Relaxed structures from a DFT study of interstitial H at the P core of the 90° Shockley partial in InP (F-43m)

They can include metastable forms and reference structures, such as a clean host or a free molecule. Learned potentials proposed many of the starting structures, and made any amorphous part.

The defect in the perfect supercell (HIn288P288), relaxed in r2SCAN:
577
Lattice="21.7031 -20.4618 0 21.7031 20.4618 0 0 0 16.707" pbc="T T T"
P 21.703 -17.902 0
In 24.115 -17.052 0
P 16.88 -14.49 0
P 24.111 -14.495 0.001
In 19.291 -13.639 0
In 26.522 -13.645 0.001
P 12.058 -11.082 -0.001
P 19.29 -11.082 0
P 26.52 -11.087 0.001
In 14.469 -10.23 0
In 21.701 -10.231 0
In 28.929 -10.242 0.005
P 14.468 -7.673 0
P 21.699 -7.674 0
P 28.893 -7.681 0.012
In 9.648 -6.82 0
In 16.879 -6.821 0
In 24.107 -6.82 0.001
In 31.276 -6.814 0.049
P 9.646 -4.263 0
P 16.879 -4.263 0
P 24.11 -4.263 0.001
P 31.34 -4.257 0.009
P 38.593 -4.248 0.017
In 4.826 -3.41 0
In 12.058 -3.412 0
In 19.29 -3.412 0
In 26.516 -3.407 0.005
In 33.731 -3.343 0.049
P 4.823 -0.853 0
P 12.057 -0.854 0
P 19.292 -0.855 -0.001
P 26.523 -0.851 0.001
P 33.753 -0.808 0.012
P 40.997 -0.846 0.001
In 0.005 0.004 0
In 7.235 -0.002 0
In 14.469 -0.004 0
In 21.702 -0.001 0
In 28.931 0.007 0.005
In 36.179 0.012 0.005
P 7.232 2.556 0
P 14.469 2.555 -0.001
P 28.936 2.562 0.001
P 36.172 2.565 0.001
In 9.644 3.403 0
In 16.882 3.402 -0.002
In 24.115 3.41 -0.001
In 31.346 3.417 0
In 38.585 3.417 0.001
P 9.641 5.963 0.001
P 16.885 5.962 -0.001
P 31.349 5.972 -0.001
In 12.054 6.799 0.003
In 26.528 6.822 -0.001
In 33.761 6.823 0
P 12.047 9.364 0.017
In 14.452 10.196 -0.001
In 28.94 10.233 -0.001
P 21.71 12.786 -0.001
P 28.94 12.789 -0.001
In 24.123 13.642 -0.002
In 16.909 13.669 0
P 24.117 16.199 0
In 19.311 17.062 0.003
P 14.493 12.772 0.066
In 20.498 -17.049 2.089
P 20.495 -14.493 2.089
P 27.729 -14.495 2.089
In 15.674 -13.638 2.089
In 22.906 -13.642 2.089
P 15.674 -11.082 2.089
P 22.905 -11.085 2.089
P 30.136 -11.087 2.093
In 10.853 -10.23 2.088
In 18.085 -10.23 2.089
In 25.314 -10.233 2.091
In 32.542 -10.234 2.104
P 10.853 -7.673 2.087
P 18.083 -7.673 2.089
P 25.304 -7.675 2.094
P 32.547 -7.672 2.098
In 13.264 -6.82 2.088
In 20.494 -6.822 2.089
In 27.705 -6.816 2.107
P 6.03 -4.262 2.088
P 13.263 -4.263 2.088
P 20.495 -4.265 2.088
P 27.724 -4.26 2.093
P 34.962 -4.256 2.098
In 8.442 -3.411 2.088
In 15.674 -3.412 2.088
In 22.904 -3.41 2.09
In 30.13 -3.401 2.102
In 37.376 -3.398 2.104
P 1.207 -0.851 2.088
P 8.44 -0.853 2.088
P 15.675 -0.854 2.088
P 22.908 -0.853 2.088
P 30.138 -0.846 2.093
P 37.378 -0.846 2.093
In 3.62 0 2.089
In 10.852 -0.003 2.088
In 18.086 -0.005 2.087
In 25.317 0.002 2.09
In 32.541 0.023 2.107
In 39.793 0.006 2.091
P 3.616 2.558 2.089
P 10.851 2.556 2.088
P 18.088 2.554 2.086
P 25.321 2.558 2.087
P 32.551 2.574 2.093
P 39.789 2.561 2.089
In 6.028 3.408 2.089
In 13.263 3.403 2.089
In 20.499 3.407 2.086
In 27.73 3.414 2.09
In 34.966 3.417 2.091
P 13.265 5.963 2.091
P 20.501 5.965 2.084
P 27.733 5.97 2.087
P 34.966 5.972 2.089
In 8.436 6.814 2.091
In 15.676 6.811 2.084
In 22.913 6.818 2.085
In 30.144 6.824 2.088
P 15.678 9.375 2.082
P 22.913 9.376 2.084
P 30.145 9.38 2.087
In 18.092 10.227 2.082
In 25.325 10.231 2.086
P 18.091 12.787 2.083
P 25.325 12.788 2.086
In 20.508 13.643 2.086
In 27.736 13.642 2.087
P 20.503 16.199 2.091
In 22.916 17.054 2.089
In 34.957 -6.814 2.155
P 21.703 -17.903 4.177
In 24.115 -17.052 4.177
P 16.879 -14.492 4.177
P 24.112 -14.494 4.177
In 19.291 -13.64 4.178
In 26.523 -13.644 4.178
P 12.058 -11.082 4.177
P 19.29 -11.083 4.178
P 26.521 -11.085 4.179
In 14.469 -10.23 4.177
In 21.7 -10.232 4.178
In 28.928 -10.233 4.181
P 14.468 -7.673 4.177
P 21.695 -7.674 4.179
P 28.929 -7.674 4.182
In 9.649 -6.82 4.176
In 16.878 -6.821 4.177
In 24.102 -6.819 4.183
In 31.334 -6.817 4.189
P 9.647 -4.263 4.176
P 16.879 -4.264 4.177
P 24.11 -4.263 4.179
P 31.344 -4.26 4.182
P 38.586 -4.261 4.181
In 4.827 -3.409 4.177
In 12.058 -3.412 4.177
In 19.29 -3.414 4.177
In 26.518 -3.406 4.182
In 33.751 -3.398 4.189
P 4.824 -0.852 4.177
P 12.057 -0.854 4.177
P 19.292 -0.857 4.175
P 26.522 -0.85 4.179
P 33.758 -0.844 4.182
P 40.997 -0.85 4.178
In 0.004 0.003 4.177
In 7.235 -0.001 4.177
In 14.469 -0.004 4.176
In 21.702 -0.002 4.176
In 28.93 0.006 4.182
In 36.17 0.009 4.181
P 7.234 2.557 4.177
P 14.47 2.554 4.176
P 21.705 2.556 4.173
P 28.936 2.562 4.179
P 36.171 2.563 4.178
In 9.645 3.405 4.177
In 16.882 3.403 4.173
In 24.115 3.41 4.175
In 31.344 3.421 4.182
In 38.584 3.415 4.178
P 9.644 5.965 4.178
P 16.884 5.963 4.17
P 24.118 5.967 4.173
P 31.348 5.975 4.178
In 12.054 6.813 4.177
In 19.296 6.816 4.171
In 26.529 6.822 4.175
In 33.76 6.824 4.178
P 12.056 9.374 4.181
P 19.296 9.375 4.168
P 26.53 9.378 4.174
In 14.469 10.216 4.172
In 21.709 10.229 4.172
In 28.941 10.233 4.175
P 14.485 12.777 4.193
P 21.71 12.787 4.171
P 28.941 12.789 4.174
In 16.894 13.646 4.173
In 24.123 13.642 4.173
P 24.118 16.199 4.177
In 19.298 17.057 4.178
In 20.498 -17.049 6.265
P 20.496 -14.493 6.266
P 27.73 -14.495 6.266
In 15.674 -13.639 6.266
In 22.907 -13.641 6.266
P 15.674 -11.082 6.266
P 22.906 -11.084 6.266
P 30.14 -11.086 6.266
In 10.853 -10.229 6.265
In 18.084 -10.23 6.266
In 25.315 -10.231 6.267
P 10.852 -7.673 6.265
P 18.082 -7.674 6.266
P 25.314 -7.674 6.268
P 32.551 -7.674 6.269
In 13.263 -6.821 6.265
In 20.492 -6.821 6.268
In 27.721 -6.818 6.269
In 34.958 -6.815 6.251
P 6.031 -4.262 6.265
P 13.263 -4.264 6.265
P 20.494 -4.264 6.266
P 27.727 -4.262 6.268
P 34.966 -4.259 6.269
In 8.443 -3.411 6.265
In 15.674 -3.413 6.265
In 22.903 -3.41 6.267
In 30.135 -3.405 6.269
In 37.378 -3.404 6.266
P 1.207 -0.851 6.265
P 8.441 -0.853 6.265
P 15.675 -0.855 6.265
P 22.907 -0.853 6.265
P 30.14 -0.849 6.268
P 37.378 -0.849 6.266
In 3.619 0.001 6.265
In 10.852 -0.003 6.265
In 18.087 -0.008 6.262
In 25.316 0.002 6.267
In 32.549 0.009 6.269
In 39.791 0.005 6.265
P 18.09 2.549 6.258
P 3.617 2.558 6.265
P 10.851 2.556 6.265
P 25.319 2.559 6.265
P 32.553 2.563 6.267
P 39.789 2.56 6.265
In 6.028 3.408 6.265
In 13.263 3.404 6.264
In 20.5 3.405 6.261
In 27.729 3.414 6.266
In 34.965 3.415 6.267
P 13.264 5.964 6.263
P 20.503 5.964 6.257
P 27.732 5.971 6.265
P 34.966 5.971 6.266
In 8.437 6.817 6.265
In 15.677 6.808 6.258
In 22.914 6.818 6.261
In 30.142 6.826 6.267
P 15.683 9.368 6.254
P 22.915 9.375 6.258
P 30.144 9.382 6.265
In 10.846 10.228 6.266
In 18.094 10.226 6.256
In 25.327 10.231 6.262
P 18.099 12.784 6.254
P 25.329 12.788 6.259
In 20.51 13.643 6.258
In 27.74 13.643 6.262
P 20.501 16.2 6.264
In 22.915 17.054 6.264
In 31.332 -6.817 8.349
In 33.751 -3.397 8.349
In 16.885 3.391 8.346
P 16.892 5.948 8.336
In 19.3 6.811 8.346
P 19.304 9.37 8.339
In 14.468 10.215 8.335
In 21.715 10.227 8.346
P 14.485 12.778 8.31
P 21.725 12.785 8.337
In 16.896 13.647 8.334
In 24.133 13.644 8.347
P 21.703 -17.902 8.354
In 24.115 -17.051 8.354
P 16.879 -14.492 8.354
P 24.113 -14.494 8.354
In 19.291 -13.64 8.354
In 26.523 -13.643 8.354
P 12.057 -11.082 8.354
P 19.29 -11.083 8.354
P 26.523 -11.085 8.355
In 14.468 -10.23 8.354
In 21.701 -10.231 8.355
In 28.932 -10.234 8.353
P 14.467 -7.673 8.354
P 21.699 -7.674 8.355
P 28.929 -7.675 8.355
In 9.648 -6.82 8.353
In 16.878 -6.821 8.354
In 24.108 -6.82 8.355
P 9.646 -4.263 8.354
P 16.879 -4.264 8.354
P 24.11 -4.263 8.355
P 31.345 -4.261 8.357
P 38.589 -4.261 8.351
In 4.828 -3.408 8.353
In 12.058 -3.412 8.354
In 19.289 -3.412 8.354
In 26.517 -3.407 8.354
P 4.824 -0.851 8.353
P 12.057 -0.855 8.353
P 19.291 -0.855 8.353
P 26.523 -0.851 8.354
P 33.76 -0.845 8.356
P 40.997 -0.85 8.353
In 0.004 0.003 8.353
In 7.236 -0.001 8.353
In 14.468 -0.005 8.353
In 21.701 -0.001 8.353
In 28.931 0.007 8.354
In 36.172 0.006 8.352
P 7.234 2.557 8.353
P 14.469 2.553 8.352
P 21.703 2.557 8.351
P 28.936 2.562 8.354
P 36.172 2.561 8.354
In 9.645 3.406 8.353
In 24.114 3.411 8.353
In 31.346 3.416 8.355
In 38.584 3.415 8.353
P 9.645 5.965 8.353
P 24.116 5.968 8.351
P 31.348 5.971 8.354
In 12.056 6.81 8.351
In 26.527 6.822 8.353
In 33.76 6.823 8.354
P 12.057 9.372 8.351
P 26.528 9.379 8.352
In 28.939 10.233 8.353
P 28.939 12.79 8.353
P 24.118 16.2 8.352
In 19.301 17.057 8.351
In 34.926 -6.792 10.326
In 20.498 -17.049 10.442
P 20.496 -14.493 10.442
P 27.73 -14.495 10.442
In 15.674 -13.639 10.442
In 22.907 -13.641 10.442
P 15.674 -11.082 10.442
P 22.907 -11.084 10.443
P 30.142 -11.086 10.442
In 10.852 -10.23 10.442
In 18.085 -10.23 10.442
In 25.317 -10.232 10.442
P 10.852 -7.673 10.442
P 18.084 -7.673 10.442
P 25.315 -7.674 10.444
P 32.544 -7.678 10.443
In 13.263 -6.821 10.442
In 20.494 -6.821 10.442
In 27.721 -6.819 10.442
P 6.03 -4.262 10.442
P 13.263 -4.263 10.442
P 20.495 -4.264 10.442
P 27.724 -4.262 10.443
P 34.967 -4.251 10.443
In 8.442 -3.411 10.442
In 15.673 -3.412 10.442
In 22.904 -3.409 10.443
In 30.127 -3.399 10.434
In 37.386 -3.403 10.434
P 8.44 -0.853 10.442
P 15.674 -0.854 10.442
P 22.907 -0.852 10.442
P 1.208 -0.85 10.441
P 30.14 -0.846 10.443
P 37.379 -0.85 10.441
In 3.62 0.002 10.442
In 10.852 -0.004 10.442
In 18.086 -0.005 10.442
In 25.316 0.002 10.442
In 32.55 0.009 10.442
In 39.793 0.006 10.44
P 3.617 2.559 10.442
P 10.85 2.555 10.441
P 18.087 2.553 10.44
P 25.32 2.559 10.441
P 32.554 2.563 10.443
P 39.789 2.561 10.442
In 6.029 3.409 10.442
In 13.262 3.401 10.44
In 20.498 3.406 10.44
In 27.73 3.413 10.442
In 34.966 3.414 10.442
P 13.264 5.962 10.439
P 20.5 5.965 10.438
P 27.732 5.97 10.441
P 34.966 5.97 10.442
In 8.437 6.815 10.44
In 15.686 6.78 10.421
In 22.912 6.819 10.44
In 30.143 6.824 10.442
P 15.701 9.337 10.399
P 22.913 9.377 10.438
P 30.144 9.38 10.441
In 10.848 10.221 10.433
In 18.108 10.216 10.429
In 25.325 10.232 10.44
P 18.132 12.779 10.402
P 25.325 12.789 10.44
In 20.538 13.644 10.423
In 27.737 13.643 10.442
P 20.503 16.201 10.44
In 22.917 17.056 10.441
P 14.653 12.657 12.218
P 21.703 -17.902 12.53
In 24.115 -17.051 12.53
P 16.879 -14.492 12.53
P 24.113 -14.493 12.53
In 19.291 -13.64 12.53
In 26.524 -13.643 12.53
P 12.057 -11.082 12.53
P 19.29 -11.083 12.531
P 26.524 -11.084 12.531
In 14.468 -10.23 12.53
In 21.701 -10.231 12.531
In 28.933 -10.234 12.528
P 14.468 -7.673 12.53
P 21.699 -7.674 12.531
P 28.931 -7.674 12.532
In 9.648 -6.82 12.53
In 16.879 -6.821 12.53
In 24.107 -6.82 12.53
In 31.325 -6.793 12.511
P 9.646 -4.263 12.53
P 16.879 -4.263 12.531
P 24.111 -4.263 12.531
P 38.588 -4.253 12.53
P 31.328 -4.248 12.534
In 4.827 -3.41 12.53
In 12.058 -3.412 12.53
In 19.29 -3.412 12.531
In 26.518 -3.406 12.531
In 33.726 -3.399 12.511
P 4.823 -0.852 12.53
P 12.057 -0.854 12.53
P 19.292 -0.855 12.53
P 26.523 -0.85 12.531
P 33.76 -0.847 12.532
P 40.997 -0.846 12.53
In 0.006 0.004 12.53
In 7.235 -0.002 12.53
In 14.469 -0.004 12.53
In 21.701 -0.001 12.53
In 28.931 0.006 12.531
In 36.174 0.005 12.528
P 7.233 2.556 12.53
P 14.469 2.555 12.529
P 21.704 2.557 12.528
P 28.936 2.561 12.531
P 36.171 2.559 12.531
In 9.644 3.403 12.53
In 16.882 3.402 12.529
In 24.114 3.41 12.529
In 31.346 3.417 12.53
In 38.584 3.414 12.53
P 9.641 5.963 12.53
P 16.883 5.962 12.526
P 24.116 5.968 12.528
P 31.348 5.972 12.53
In 12.052 6.801 12.528
In 19.296 6.813 12.526
In 26.527 6.822 12.529
In 33.76 6.823 12.53
P 12.05 9.37 12.529
P 19.299 9.374 12.525
P 26.528 9.379 12.528
In 14.489 10.096 12.498
In 21.713 10.23 12.527
In 28.94 10.232 12.529
P 21.71 12.788 12.527
P 28.94 12.789 12.53
In 24.124 13.642 12.529
In 17.011 13.668 12.5
P 24.117 16.2 12.529
In 19.307 17.063 12.529
H 13.993 13.121 13.39
In 20.499 -17.049 14.619
P 20.496 -14.492 14.619
P 27.729 -14.495 14.619
In 15.674 -13.639 14.619
In 22.907 -13.641 14.619
P 15.674 -11.082 14.619
P 22.906 -11.084 14.619
P 30.14 -11.085 14.619
In 10.852 -10.23 14.618
In 18.085 -10.23 14.619
In 25.316 -10.232 14.619
P 10.852 -7.673 14.618
P 18.084 -7.673 14.619
P 25.312 -7.674 14.619
P 32.47 -7.692 14.637
In 13.263 -6.821 14.619
In 20.494 -6.821 14.619
In 27.716 -6.816 14.616
P 6.03 -4.263 14.618
P 13.263 -4.263 14.619
P 20.495 -4.264 14.619
P 27.723 -4.26 14.622
P 34.956 -4.177 14.637
In 8.442 -3.411 14.619
In 15.674 -3.412 14.619
In 22.904 -3.41 14.62
In 30.126 -3.398 14.631
In 37.414 -3.4 14.635
P 1.207 -0.851 14.619
P 8.44 -0.853 14.619
P 15.675 -0.854 14.618
P 22.907 -0.853 14.618
P 30.138 -0.846 14.622
P 37.377 -0.848 14.619
In 3.62 0.001 14.619
In 10.852 -0.003 14.619
In 18.086 -0.004 14.618
In 25.316 0.002 14.62
In 32.545 0.012 14.616
In 39.793 0.008 14.619
P 3.616 2.558 14.619
P 10.851 2.556 14.619
P 18.088 2.554 14.617
P 25.32 2.558 14.618
P 32.553 2.565 14.618
P 39.788 2.562 14.619
In 6.028 3.408 14.619
In 13.263 3.402 14.618
In 20.499 3.406 14.617
In 27.73 3.413 14.619
In 34.966 3.415 14.618
P 13.263 5.964 14.618
P 20.501 5.965 14.615
P 27.733 5.97 14.617
P 34.966 5.97 14.618
In 8.436 6.814 14.619
In 15.678 6.801 14.619
In 22.913 6.819 14.616
In 30.143 6.824 14.618
P 15.683 9.37 14.623
P 22.913 9.377 14.615
P 30.144 9.38 14.618
In 10.855 10.194 14.634
In 18.1 10.222 14.612
In 25.325 10.231 14.617
P 18.097 12.785 14.623
P 25.325 12.788 14.617
In 20.517 13.644 14.619
In 27.736 13.642 14.618
P 20.501 16.201 14.618
In 22.917 17.054 14.618
In 34.669 -6.61 15.118
P 21.704 2.556 16.705
P 24.117 5.967 16.704
In 19.297 6.815 16.703
P 19.297 9.375 16.702
P 26.529 9.379 16.705
In 21.711 10.228 16.703
